Relaxed structures: amorphous SiO2/HfO2 with an oxide layer of 50% Ge and 50% Tb

Each slab has the added oxide between SiO2 below and HfO2 above. Learned potentials melted, quenched and relaxed it. DFT then relaxed only its middle, for up to 12 steps.

A slab (Ge4Hf24O110Si24Tb4), relaxed in r2SCAN:
166
Lattice="10.5 0 0 0 10.5 0 0 0 29" pbc="T T F"
O 4.976 3.59 5.346
O 7.311 4.863 5.398
O 5.118 6.359 5.407
O 5.819 0.955 5.548
O 6.064 8.851 5.459
O 8.28 0.032 5.679
O 0.345 1.408 5.725
O 8.697 2.614 5.653
O 3.318 1.573 5.825
Si 5.746 4.946 5.863
Si 4.845 2.131 6.098
Si 5.002 7.804 6.136
O 3.46 8.271 6.062
Si 6.719 10.214 6.083
Si 9.296 1.217 6.229
Si 8.514 4.124 6.21
O 9.864 5.05 6.156
Si 1.825 1.175 6.403
O 1.703 10.051 6.408
O 1.164 7.209 6.614
Si 2.095 8.552 6.888
Si 0.31 5.913 7.188
O 5.679 4.941 7.496
O 5.481 2.404 7.608
O 1.847 2.175 7.691
O 7.958 3.794 7.707
O 5.318 7.782 7.736
O 6.62 9.999 7.721
O 9.252 0.925 7.858
O 1.253 4.799 7.92
Si 6.4 3.652 8.18
O 9.771 6.56 8.213
O 2.117 8.838 8.487
Si 1.799 3.466 8.669
Si 5.643 9.071 8.67
O 8.858 8.914 8.887
O 4.357 10.012 8.988
O 3.32 3.775 9.116
Si 9.015 0.041 9.193
Si 9.404 7.508 9.487
Si 2.985 9.522 9.647
O 5.995 3.826 9.723
O 1.037 2.782 9.985
O 2.373 0.423 10.119
O 10.302 0.353 10.124
O 7.758 0.588 10.055
Si 4.464 4.263 10.14
O 6.246 9.012 10.179
O 4.277 5.86 10.277
O 0.235 7.726 10.395
O 8.3 6.882 10.519
Si 1.062 1.24 10.586
O 3.288 8.386 10.751
Si 6.708 10.344 11.051
Si 3.562 6.882 11.332
O 5.57 1.002 11.435
O 4.33 3.44 11.535
O 2.067 6.274 11.641
O 7.816 4.708 11.836
Si 0.699 7.098 11.813
Si 8.372 6.254 12.032
O 1.181 1.102 12.206
Si 5.087 2.258 12.325
O 9.994 6.154 12.357
O 7.319 9.834 12.412
O 4.485 6.947 12.602
O 8.918 1.955 12.745
O 0.935 8.278 12.866
Ge 7.943 3.397 12.954
O 1.59 3.38 13.235
O 6.287 2.894 13.273
O 7.616 6.999 13.27
Ge 2.163 1.629 13.548
O 3.958 1.851 13.457
O 10.008 10.165 13.903
Si 9.257 1.116 14.142
O 9.029 4.181 14.18
Si 0.859 9.223 14.156
O 2.274 10.106 14.201
Ge 0.289 3.7 14.287
Tb 7.669 9.152 14.326
Tb 5.43 6.578 14.387
O 10.357 2.047 14.935
O 7.953 0.768 14.973
O 4.047 4.79 14.955
O 5.659 8.753 15.019
O 2.267 1.901 15.316
O 0.733 5.048 15.307
O 3.335 7.566 15.301
O 0.596 8.414 15.506
Hf 4.017 2.89 15.63
Hf 3.862 9.524 15.651
O 6.829 5.304 15.79
O 4.826 1.012 15.916
Hf 2.59 5.849 16.011
Tb 9.044 5.185 16.302
O 2.768 3.667 17.055
O 2.356 9.902 17.096
Tb 0.938 1.625 17.178
O 5.289 3.152 17.333
O 9.982 3.355 17.297
O 9.504 7.085 17.32
O 4.179 6.175 17.387
O 10.152 10.273 17.507
Hf 6.009 1.128 17.634
Hf 5.948 5.153 17.589
O 1.687 6.638 17.593
Hf 0.698 8.46 17.601
O 4.843 9.655 17.573
O 7.251 9.946 17.635
O 6.73 7.049 17.947
O 7.828 4.825 18.298
Ge 6.225 8.644 18.465
O 7.711 1.753 18.568
O 2.463 1.518 18.837
Hf 3.499 3.341 19.01
Hf 9.074 3.287 19.048
Hf 3.342 10.142 19.006
Hf 8.837 10.35 19.007
Hf 3.142 6.593 19.13
Hf 8.647 6.811 19.108
O 2.212 8.491 19.224
O 4.968 1.232 19.337
O 10.057 8.455 19.43
O 10.119 1.516 19.503
O 2.354 4.831 19.473
O 4.974 4.872 19.488
O 9.904 5.1 19.604
O 4.817 8.373 19.566
O 7.586 8.625 19.649
O 3.696 3.22 21.176
O 8.947 3.216 21.175
O 3.698 6.713 21.17
O 8.945 6.718 21.17
O 3.696 10.23 21.168
O 8.944 10.229 21.166
O 0.971 3.219 21.374
O 6.221 3.215 21.364
O 0.968 6.716 21.367
O 6.219 6.711 21.371
O 0.969 10.22 21.364
O 6.218 10.215 21.368
Hf 5.102 1.466 21.656
Hf 10.352 1.468 21.659
Hf 5.103 4.962 21.661
Hf 10.355 4.965 21.662
Hf 5.108 8.464 21.658
Hf 10.356 8.468 21.654
Hf 2.439 3.217 22.762
Hf 7.686 3.213 22.757
Hf 2.441 6.716 22.753
Hf 7.691 6.712 22.756
Hf 2.44 10.22 22.752
Hf 7.691 10.217 22.753
O 3.729 1.468 23.13
O 8.978 1.465 23.131
O 3.731 4.967 23.134
O 8.978 4.967 23.13
O 3.732 8.469 23.123
O 8.983 8.47 23.123
O 1.287 1.466 23.185
O 6.535 1.466 23.182
O 1.29 4.97 23.188
O 6.538 4.961 23.186
O 1.294 8.468 23.176
O 6.544 8.463 23.182

A slab (Ge4Hf24O110Si24Tb4), relaxed in r2SCAN:
166
Lattice="10.5 0 0 0 10.5 0 0 0 30" pbc="T T F"
O 4.485 0.013 5.177
O 4.401 7.62 5.24
O 4.502 2.638 5.724
O 2.312 8.982 5.817
Si 3.951 9.093 5.776
O 3.802 5.15 5.919
Si 5.057 1.201 6.174
O 6.688 1.162 6.339
Si 4.222 6.594 6.521
O 2.048 3.235 6.552
Si 3.596 3.694 6.568
O 0.42 6.954 6.954
Si 1.615 8.083 7.027
O 8.996 0.065 7.226
O 10.227 4.294 7.177
O 4.698 9.013 7.24
O 5.656 6.439 7.263
O 2.917 7.122 7.435
O 8.428 6.353 7.453
Si 7.608 0.792 7.655
O 4.47 0.941 7.691
Si 0.862 3.185 7.652
Si 9.959 5.845 7.693
O 0.477 1.61 7.835
O 0.916 9.347 7.827
Si 10.395 0.1 8.088
O 4.059 3.789 8.115
Si 6.963 6.134 8.155
O 6.933 4.547 8.446
Si 5.059 10.08 8.388
O 8.03 2.126 8.527
O 6.671 10.283 8.554
O 1.39 3.783 9.079
O 10.236 5.766 9.292
Si 7.258 3.259 9.358
O 7.007 7.06 9.487
Si 4.282 3.202 9.601
O 5.805 2.664 9.749
O 4.048 9.846 9.651
O 9.939 10.362 9.667
O 3.321 1.937 9.966
Si 1.069 5.115 9.996
O 2.038 6.364 10.206
O 8.248 3.587 10.576
Si 3.712 0.586 10.727
O 3.992 4.336 10.707
O 4.88 6.759 10.823
Si 6.33 7.561 10.864
O 6.151 9.139 10.918
Tb 3.019 8.035 11.104
Si 9.265 10.097 11.127
O 2.349 10.412 11.342
O 7.959 0.532 11.363
O 0.872 4.52 11.517
O 8.871 8.537 11.508
O 4.968 0.837 11.667
O 6.32 4.724 11.734
Si 4.829 5.313 11.691
Si 7.914 4.408 11.941
O 8.955 5.557 12.185
Ge 6.45 10.466 12.158
O 1.034 1.939 12.316
O 6.921 7.12 12.297
O 10.386 10.252 12.287
Si 1.317 0.39 12.568
Si 1.246 3.462 12.724
O 4.189 8.867 12.82
Si 8.074 8.085 12.88
O 1.748 7.818 12.957
O 4.203 5.717 13.092
O 7.898 3.336 13.19
O 2.741 3.638 13.188
Tb 0.212 6.208 13.262
O 7.232 9.381 13.471
O 6.425 1.137 13.642
O 0.202 3.991 13.847
Ge 2.894 8.827 13.95
O 1.989 10.391 13.948
Si 6.741 2.649 14.079
O 8.982 7.481 14.073
O 5.556 3.637 14.575
Hf 3.606 4.586 14.7
O 1.771 5.738 15.159
O 7.479 2.437 15.538
O 3.298 8.253 15.52
Tb 9.671 3.268 15.642
Tb 6.753 10.387 15.641
O 7.859 5.47 15.67
O 4.683 0.388 15.85
O 2.995 2.98 15.766
O 10.496 1.336 15.935
O 8.874 9.333 15.953
Hf 8.292 7.346 16.142
O 4.869 5.56 16.201
O 6.37 8.133 16.157
Ge 3.793 1.669 16.541
Hf 6.633 4.178 16.554
Si 1.174 5.939 16.671
Ge 9.796 0.057 16.804
O 10.435 7.047 16.827
Hf 4.532 7.41 16.823
O 0.477 4.518 17.141
O 5.145 2.697 17.294
O 8.295 0.706 17.547
O 8.459 3.735 17.532
O 2.483 6.381 17.56
O 0.381 9.699 17.908
O 2.897 1.148 17.956
O 8.194 7.251 18.242
O 6.237 4.77 18.545
O 3.371 8.601 18.543
O 5.337 7.192 18.727
Hf 9.86 4.113 18.919
Hf 9.982 7.991 18.945
O 6.143 10.252 18.868
Hf 4.893 3.393 19.102
Hf 2.138 10.217 19.089
Hf 7.795 0.753 19.445
O 0.508 6.185 19.514
Hf 2.548 6.758 19.574
Hf 6.97 6.274 19.711
O 9.345 2.269 19.779
O 3.587 4.93 19.76
Hf 5.062 8.96 19.84
O 9.14 9.815 19.946
O 6.44 2.368 19.967
O 8.693 5.149 20.108
O 1.177 8.501 20.062
O 1.072 3.707 20.18
O 1.294 0.718 20.585
O 3.966 2.434 20.616
O 3.652 10.23 20.625
O 6.68 8.153 20.697
O 9.22 7.522 20.91
O 3.604 7.549 21.154
Hf 0.179 2.288 21.334
Hf 2.857 3.972 21.494
Hf 10.306 5.846 21.698
O 6.389 5.898 21.712
Hf 10.231 9.296 21.765
O 6.417 0.231 21.913
Hf 5.618 2.247 21.883
O 1.872 5.601 22.058
Hf 2.776 0.51 22.293
O 9.966 3.934 22.339
O 9.924 0.766 22.435
Hf 7.638 7.553 22.374
O 2.023 2.438 22.465
O 7.445 2.641 22.63
O 4.657 4.062 22.567
O 1.49 9.565 22.596
O 0.404 7.476 22.844
Hf 2.495 7.634 22.848
O 8.58 9.232 22.991
O 4.492 1.252 23.116
O 8.701 5.975 23.08
O 3.612 9.366 23.548
Hf 5.532 9.817 23.53
Hf 8.214 0.891 23.551
Hf 5.299 5.775 23.59
O 6.097 7.845 23.7
Hf 8.338 4.018 23.765
O 3.545 6.506 24.092
O 6.684 4.776 24.564
O 6.771 0.198 24.72
O 8.936 2.362 24.669

A slab (Ge4Hf24O110Si24Tb4), relaxed in r2SCAN:
166
Lattice="10.5 0 0 0 10.5 0 0 0 29" pbc="T T F"
O 0.985 2.749 5.216
O 1.237 5.369 5.343
O 4.037 5.784 5.414
O 2.121 0.061 5.59
O 10.129 0.573 5.591
O 2.299 7.861 5.568
O 9.185 4.072 5.799
Si 1.067 1.28 5.925
Si 0.334 4.105 5.913
O 6.572 4.59 5.902
Si 2.515 6.272 5.891
O 8.583 8.67 5.895
O 7.373 2.01 5.978
O 6.233 7.219 5.962
Si 5.492 5.781 6.228
Si 7.741 3.559 6.43
O 6.373 9.893 6.435
Si 1.964 9.177 6.465
Si 9.562 9.841 6.503
Si 7.108 8.425 6.594
Si 7.122 0.737 6.993
O 0.416 9.106 7.015
O 8.574 0.166 7.52
O 1.441 1.63 7.494
O 0.587 4.054 7.514
O 2.531 6.176 7.508
O 5.068 5.57 7.788
O 2.905 9.26 7.791
O 7.752 3.458 8.085
O 3.155 3.699 8.059
O 6.284 1.317 8.25
Si 1.657 3.068 8.23
O 7.347 8.009 8.154
Si 3.575 5.255 8.343
Si 6.826 2.542 9.167
Si 2.878 9.496 9.383
Si 7.958 8.678 9.635
O 3.285 0.563 9.659
O 1.439 2.894 9.805
O 9.43 8.002 9.836
O 5.341 2.695 9.942
O 3.597 5.59 9.867
O 4.142 8.616 9.903
O 1.507 9.039 10.246
O 8.289 10.209 10.185
O 7.911 2.257 10.299
Si 4.495 1.368 10.502
O 6.679 8.266 10.595
O 5.608 0.186 10.753
Si 0.135 8.218 10.945
Si 5.333 9.101 10.88
Si 8.722 1.06 11.047
O 10.306 1.394 11.121
Si 0.979 3.201 11.323
O 10.155 4.164 11.32
Si 3.351 5.405 11.411
O 0.458 6.692 11.463
O 2.226 4.345 11.749
O 3.739 1.705 11.858
O 2.991 6.883 11.899
O 8.543 6.295 12.147
O 4.772 5.008 12.155
Si 10.005 5.551 12.155
O 10.238 9.158 12.187
O 4.636 8.95 12.382
Tb 1.348 0.172 12.465
O 8.171 1.146 12.608
O 1.357 2.427 12.745
Si 3.4 7.96 12.978
Si 7.912 7.056 13.438
O 7.032 8.363 13.409
O 2.238 8.866 13.47
O 10.23 4.987 13.691
Ge 5.237 5.696 13.701
Tb 3.676 2.59 13.801
O 6.909 5.864 14.035
O 5.953 1.38 14.088
Si 7.587 1.371 14.114
O 4.301 7.156 14.106
O 0.115 0.524 14.317
O 9.225 7.432 14.417
Tb 5.629 9.701 14.389
O 3.08 0.645 14.472
Tb 0.07 2.765 14.518
O 4.53 4.48 14.728
O 8.322 2.584 14.915
O 7.914 10.418 14.906
Hf 9.681 9.439 14.98
O 1.65 6.143 15.322
O 2.163 3.286 15.579
Hf 10.209 5.882 15.606
Ge 2.749 10.348 15.975
Hf 3.235 5.316 16.103
O 4.218 9.338 16.137
O 1.282 9.36 16.144
O 8.215 5.582 16.265
O 10.314 3.989 16.381
O 5.043 6.488 16.501
O 9.357 8.7 16.839
Ge 6.653 5.947 16.981
Hf 8.165 3.354 17.077
O 2.713 1.11 17.288
O 7.073 1.741 17.418
O 10.25 1.741 17.46
O 6.414 4.327 17.504
O 0.029 6.517 17.534
Hf 1.428 2.935 17.565
O 2.853 6.852 17.566
O 6.81 7.696 17.637
O 3.235 4.25 17.787
Hf 1.134 8.207 17.895
Hf 4.59 8.139 17.951
Ge 8.355 8.379 18.28
O 2.848 9.158 18.557
O 8.874 4.177 18.717
O 5.194 9.93 18.755
O 8.106 9.961 18.919
O 0.174 9.412 19.038
Hf 6.59 0.911 19.108
O 1.186 4.341 19.093
Hf 3.3 0.505 19.226
Hf 9.98 0.725 19.189
Hf 10.057 5.549 19.274
Hf 2.91 5.665 19.266
O 1.454 1.611 19.535
O 8.7 7.186 19.512
O 4.558 6.94 19.564
O 4.787 1.803 19.672
O 1.364 6.942 19.703
O 8.354 1.785 19.772
O 3.086 0.574 21.338
O 6.595 0.577 21.336
O 10.096 0.577 21.332
O 3.084 5.826 21.34
O 6.593 5.831 21.336
O 10.091 5.83 21.343
O 3.089 3.098 21.538
O 6.591 3.102 21.529
O 10.09 3.104 21.53
O 3.099 8.351 21.535
O 6.598 8.354 21.527
O 10.101 8.352 21.535
Hf 1.338 1.984 21.821
Hf 4.841 1.986 21.824
Hf 8.343 1.986 21.817
Hf 1.348 7.234 21.829
Hf 4.848 7.237 21.822
Hf 8.348 7.237 21.823
Hf 3.09 4.569 22.924
Hf 6.593 4.571 22.918
Hf 10.09 4.57 22.923
Hf 3.099 9.82 22.924
Hf 6.601 9.819 22.919
Hf 10.101 9.822 22.919
O 1.342 0.609 23.293
O 4.844 0.611 23.292
O 8.352 0.611 23.287
O 4.844 3.422 23.349
O 8.339 3.42 23.346
O 1.342 5.859 23.3
O 4.84 5.861 23.29
O 8.339 5.863 23.296
O 8.347 8.67 23.348
O 1.336 3.418 23.35
O 1.352 8.667 23.356
O 4.854 8.669 23.35

A slab (Ge4Hf24O110Si24Tb4), relaxed in r2SCAN:
166
Lattice="10.5 0 0 0 10.5 0 0 0 29" pbc="T T F"
O 5.09 1.649 5.149
O 3.092 10.142 5.132
O 2.459 2.173 5.165
O 7.808 2.2 5.414
O 2.63 7.328 5.439
Si 3.602 1.123 5.635
O 10.441 2.784 5.729
O 6.095 4.151 5.676
O 2.141 4.635 5.823
O 9.418 0.23 5.893
Si 6.279 2.517 5.866
O 0.182 6.115 5.885
Si 3.26 8.761 5.982
Si 1.507 3.139 6.062
Si 9.194 1.832 6.191
Si 1.749 6.162 6.215
O 4.846 8.746 6.206
O 8.343 5.433 6.322
O 9.32 8.074 6.449
O 6.265 6.781 6.622
Si 6.777 5.261 6.666
O 7.219 9.412 6.744
Si 9.443 6.507 6.821
Si 8.832 9.543 6.845
Si 6.088 8.315 7.112
O 3.617 1.126 7.265
O 6.202 2.205 7.465
O 2.619 8.9 7.46
O 1.699 2.822 7.657
O 8.988 1.961 7.816
O 1.749 6.509 7.822
O 6.53 4.688 8.166
Si 3.077 2.262 8.293
O 9.324 9.931 8.344
O 4.138 3.494 8.393
Si 5.746 3.326 8.543
O 9.465 6.393 8.452
Si 2.61 7.685 8.534
O 5.972 8.357 8.745
O 3.969 6.852 8.848
Si 9.105 0.873 9.028
O 2.745 1.589 9.717
O 1.931 8.437 9.744
O 7.696 0.815 9.826
Si 5.107 7.512 9.832
Si 9.534 6.109 10.033
O 10.285 1.035 10.15
O 5.976 3.128 10.163
O 8.961 4.723 10.514
O 0.504 6.443 10.686
O 5.772 6.362 10.659
O 8.505 7.227 10.812
O 4.465 8.609 10.871
Si 1.096 7.913 10.992
O 10.378 8.969 11.087
Si 2.695 1.554 11.323
Si 7.575 0.724 11.44
Si 5.486 2.645 11.681
Tb 7.206 5.263 11.653
O 2.916 0.035 11.845
O 6.073 1.125 11.846
Si 10.278 1.261 11.777
O 3.867 2.548 11.834
Si 9.005 8.462 11.758
O 7.925 9.669 11.887
O 8.726 1.798 11.971
O 1.242 2.012 11.977
Si 3.446 9.013 12.036
O 2.158 8.014 12.203
O 6.165 3.649 12.726
O 10.278 0.237 13.088
O 9.524 7.87 13.189
O 4.165 8.893 13.496
O 7.452 6.351 13.646
O 7.496 0.927 14.274
Ge 9.042 0.206 14.455
O 3.95 1.139 14.578
Ge 8.469 7.502 14.552
Ge 3.958 9.937 14.843
O 4.955 3.872 15.239
O 8.463 9.143 15.21
Tb 6.817 5.033 15.348
Tb 1.657 1.35 15.429
O 10.114 0.911 15.591
Tb 6.012 1.662 15.585
O 5.653 6.856 15.841
O 5.427 9.621 15.816
Ge 3.592 4.584 15.987
O 8.544 6.521 16.024
O 2.607 9.866 15.992
O 2.844 6.124 16.084
O 7.573 3.116 16.175
O 2.477 3.223 16.197
Si 5.511 8.197 16.617
O 4.215 8.229 17.663
O 6.699 1.073 17.797
O 1.53 1.222 17.825
O 4.048 1.264 17.842
O 4.131 4.59 17.778
O 6.699 8.351 17.781
O 9.323 4.739 17.921
O 6.795 4.985 17.859
O 9.209 1.256 18.018
O 1.663 8.232 18.011
O 9.268 8.35 18
Hf 8.153 3.043 18.083
Hf 2.767 6.494 18.129
Hf 8.278 6.499 18.116
Hf 2.832 10.002 18.139
O 1.651 4.75 18.174
Hf 2.828 2.944 18.309
Hf 8.198 10.045 18.325
Hf 5.447 1.236 19.392
Hf 5.519 4.754 19.394
Hf 0.186 1.276 19.462
Hf 0.182 4.757 19.495
O 4.332 6.489 19.524
Hf 5.476 8.204 19.535
Hf 0.241 8.267 19.473
O 4.343 9.932 19.574
O 4.363 3.006 19.688
O 9.623 3.015 19.705
O 9.615 6.519 19.667
O 6.869 3.013 19.752
O 9.597 10.034 19.803
O 1.64 10.052 19.849
O 1.626 2.884 19.928
O 1.614 6.564 19.933
O 6.898 6.603 19.868
O 6.886 9.963 19.898
O 0.494 1.266 21.562
O 5.744 1.261 21.574
O 0.489 4.762 21.563
O 5.739 4.756 21.576
O 0.491 8.264 21.564
O 5.741 8.252 21.576
O 3.023 1.261 21.758
O 8.272 1.259 21.768
O 3.019 4.765 21.76
O 8.266 4.756 21.776
O 3.021 8.263 21.76
O 8.269 8.258 21.771
Hf 1.906 3.012 22.041
Hf 1.905 6.513 22.044
Hf 1.906 10.013 22.044
Hf 7.155 3.006 22.063
Hf 7.155 6.507 22.062
Hf 7.158 10.008 22.058
Hf 4.489 1.259 23.155
Hf 9.747 1.26 23.153
Hf 4.488 4.76 23.157
Hf 9.747 4.757 23.155
Hf 4.488 8.259 23.157
Hf 9.745 8.259 23.154
O 0.542 3.012 23.52
O 5.785 3.006 23.535
O 0.541 6.51 23.521
O 5.786 6.505 23.535
O 0.54 10.015 23.519
O 5.784 10.009 23.525
O 3.342 3.012 23.571
O 8.6 3.006 23.588
O 3.342 6.513 23.576
O 8.601 6.51 23.584
O 3.342 10.011 23.579
O 8.599 10.011 23.584

A slab (Ge4Hf24O110Si24Tb4), relaxed in r2SCAN:
166
Lattice="10.5 0 0 0 10.5 0 0 0 29" pbc="T T F"
O 4.387 8.602 5.354
O 2.157 7.042 5.494
O 7.006 9.18 5.519
O 1.742 9.541 5.572
O 4.971 0.527 5.764
O 9.665 8.575 5.781
Si 2.89 8.423 5.929
Si 5.517 9.542 6.071
O 5.868 2.868 6.208
O 2.182 4.626 6.234
O 10.315 5.756 6.174
O 10.125 0.453 6.302
O 7.888 6.806 6.278
O 8.047 4.34 6.378
Si 8.16 8.385 6.353
Si 0.329 9.527 6.391
O 3.144 2.26 6.517
Si 1.388 6 6.471
Si 4.702 1.822 6.675
O 0.4 2.81 6.692
Si 8.85 5.644 6.842
Si 1.938 3.24 6.996
Si 7.188 3.207 7.1
Si 9.874 1.693 7.273
O 8.286 2.009 7.256
O 3.113 8.473 7.546
O 5.635 9.435 7.684
O 8.072 8.752 7.947
O 0.643 9.047 7.929
O 1.496 6.551 8.003
O 4.987 1.571 8.268
O 8.966 5.626 8.466
Si 1.843 8.073 8.47
O 1.97 3.516 8.581
O 6.578 3.609 8.57
O 10.328 1.296 8.758
Si 6.776 9.222 8.811
O 7.307 0.14 9.347
Si 5.572 2.564 9.435
O 10.209 3.793 9.745
Si 9.582 5.265 9.889
O 6.197 8.324 10.032
Si 10.265 2.206 10.105
O 4.106 3.022 10.085
Si 2.507 3.267 10.098
O 1.96 8.262 10.051
O 0.084 6.448 10.389
O 6.448 2.046 10.669
Si 7.535 0.744 10.847
O 1.352 2.169 10.796
O 8.95 1.814 10.934
O 2.387 4.52 11.112
Si 1.006 7.551 11.143
O 8.602 5.085 11.199
O 8.644 9.997 11.377
Si 6.077 8.772 11.596
O 6.358 10.345 11.765
O 0.131 8.55 12.024
O 1.981 6.836 12.204
O 4.604 8.544 12.275
O 7.008 7.663 12.38
Si 1.938 5.259 12.461
Si 9.267 4.869 12.642
Si 9.55 9.588 12.572
O 0.394 4.773 12.775
O 2.595 10.201 13.035
O 10.19 0.295 13.435
Si 3.917 9.407 13.444
Tb 1.59 1.516 13.495
O 8.995 3.505 13.464
O 6.725 1.812 13.64
O 3.628 2.48 13.623
O 8.937 6.178 13.565
Si 7.868 7.411 13.692
O 2.663 4.956 13.837
O 8.746 8.802 13.88
Ge 5.088 1.633 14.155
O 6.292 4.249 14.218
O 4.926 10.409 14.244
Ge 7.649 3.055 14.532
O 3.5 8.42 14.734
O 7.016 7.058 15.028
Hf 3.405 3.942 15.352
O 1.438 0.276 15.526
O 1.448 2.976 15.452
O 8.414 1.835 15.649
Tb 10.485 4.721 15.602
Ge 6.543 5.365 15.576
O 0.712 8.178 15.579
Ge 2.147 9.163 15.563
Tb 9.7 10.227 15.552
O 4.791 2.373 15.768
O 8.143 4.453 15.785
O 4.726 5.477 15.864
O 1.914 5.74 16.683
Tb 4.714 7.381 17.173
O 6.657 6.043 17.326
O 9.765 6.172 17.316
O 2.717 8.691 17.262
O 9.992 0.943 17.428
O 3.091 3.469 17.422
O 10.127 3.508 17.423
O 3.052 0.923 17.521
O 6.437 0.881 17.489
O 6.555 8.629 17.455
O 9.659 8.777 17.451
Hf 1.294 2.044 17.618
O 6.443 3.393 17.623
Hf 0.973 7.3 17.587
Hf 8.126 2.079 17.712
Hf 4.766 2.051 17.85
Hf 8.128 7.391 17.908
O 4.506 5.849 18.794
Hf 2.843 4.729 18.989
Hf 9.876 4.742 19.017
Hf 6.332 4.78 19.007
Hf 2.987 9.984 19.003
Hf 6.407 9.964 18.99
Hf 9.957 10.054 19.044
O 1.219 0.605 19.167
O 8.203 0.613 19.191
O 1.147 5.887 19.182
O 4.714 0.618 19.344
O 8.148 5.891 19.311
O 4.612 8.599 19.315
O 1.246 3.269 19.352
O 8.288 3.338 19.408
O 1.112 8.55 19.37
O 4.656 3.378 19.489
O 8.158 8.587 19.515
O 2.923 4.465 21.107
O 6.425 4.462 21.107
O 9.923 4.464 21.106
O 2.93 9.71 21.102
O 6.424 9.714 21.105
O 9.931 9.715 21.102
O 2.926 1.937 21.293
O 6.421 1.936 21.298
O 9.924 1.939 21.3
O 2.924 7.185 21.303
O 6.428 7.184 21.295
O 9.92 7.188 21.301
Hf 1.175 3.054 21.586
Hf 4.673 3.056 21.588
Hf 8.172 3.054 21.588
Hf 1.173 8.301 21.585
Hf 4.677 8.302 21.587
Hf 8.173 8.304 21.586
Hf 2.926 0.466 22.684
Hf 6.423 0.468 22.689
Hf 9.925 0.466 22.686
Hf 2.921 5.716 22.693
Hf 6.424 5.718 22.69
Hf 9.919 5.716 22.691
O 1.178 1.612 23.109
O 4.672 1.617 23.116
O 8.172 1.617 23.115
O 1.171 4.42 23.062
O 4.671 4.424 23.063
O 8.172 4.424 23.061
O 1.168 6.863 23.115
O 4.677 6.865 23.114
O 8.17 6.868 23.121
O 1.178 9.671 23.057
O 4.678 9.673 23.059
O 8.178 9.677 23.054
